Relaxed structures: P-3m1 CaO2H2(0001) on P63/mmc GaS(0001)

1 cell of CaO2H2(0001) on 1 of GaS(0001), with [1-210] along [11-20]; the film is strained by +0.2% and +0.2% in the plane and −0.1% along its normal. The learned potential PET-MAD placed the film on the substrate, for up to three pairs of terminations. DFT then relaxed up to 6 Å on each side of the interface, with the rest of the substrate held and the rest of the film rigid, and the same atoms of each slab alone.

The interface (4 Ca, 6 Ga, 8 H, 8 O and 6 S atoms), relaxed in r2SCAN+rVV10:
32
Lattice="3.5784 0 0 -1.7892 3.099 0 0 0 53.76" pbc="T T F"
S 0 2.069 6.572
Ga 1.789 1.036 7.653
Ga 1.791 1.032 10.098
S 0 2.066 11.175
S 1.789 1.033 14.326
Ga 0 2.066 15.399
Ga 0 2.066 17.836
S 1.789 1.033 18.91
S 0 2.066 22.061
Ga 1.789 1.033 23.132
Ga 1.784 1.032 25.569
S -0.005 2.065 26.646
H -0.017 0.053 28.703
O -0.016 0.065 29.661
Ca -0.016 2.131 30.782
O 1.773 1.098 31.928
H 1.77 1.101 32.891
H -0.023 0.073 33.447
O -0.022 0.073 34.411
Ca -0.022 2.139 35.557
O 1.768 1.106 36.704
H 1.768 1.106 37.671
H -0.022 0.073 38.17
O -0.022 0.073 39.137
Ca -0.022 2.139 40.283
O 1.768 1.106 41.43
H 1.767 1.103 42.392
H -0.012 0.067 42.971
O -0.012 0.073 43.932
Ca -0.011 2.139 45.08
O 1.777 1.105 46.211
H 1.781 1.107 47.169

The slab of P63/mmc GaS(0001) alone (6 Ga and 6 S atoms), relaxed in r2SCAN+rVV10:
12
Lattice="3.5784 0 0 -1.7892 3.099 0 0 0 33.6" pbc="T T F"
S 0 2.069 6.755
Ga 1.789 1.036 7.835
Ga 1.791 1.032 10.28
S 0 2.066 11.357
S 1.789 1.033 14.508
Ga 0 2.066 15.582
Ga 0 2.066 18.019
S 1.789 1.033 19.092
S 0 2.066 22.243
Ga 1.789 1.033 23.32
Ga 1.792 1.03 25.766
S 0.001 2.064 26.846

The strained slab of P-3m1 CaO2H2(0001) alone (4 Ca, 8 H and 8 O atoms), relaxed in r2SCAN+rVV10:
20
Lattice="3.5784 0 0 -1.7892 3.099 0 0 0 32" pbc="T T F"
H -0.022 0.064 6.765
O -0.024 0.069 7.723
Ca -0.024 2.134 8.857
O 1.766 1.102 9.997
H 1.763 1.101 10.96
H -0.03 0.077 11.527
O -0.028 0.08 12.491
Ca -0.028 2.146 13.637
O 1.761 1.113 14.783
H 1.761 1.113 15.75
H -0.028 0.08 16.25
O -0.028 0.08 17.216
Ca -0.028 2.146 18.363
O 1.761 1.113 19.509
H 1.76 1.111 20.471
H -0.018 0.074 21.05
O -0.018 0.081 22.012
Ca -0.018 2.146 23.16
O 1.771 1.112 24.291
H 1.775 1.115 25.248
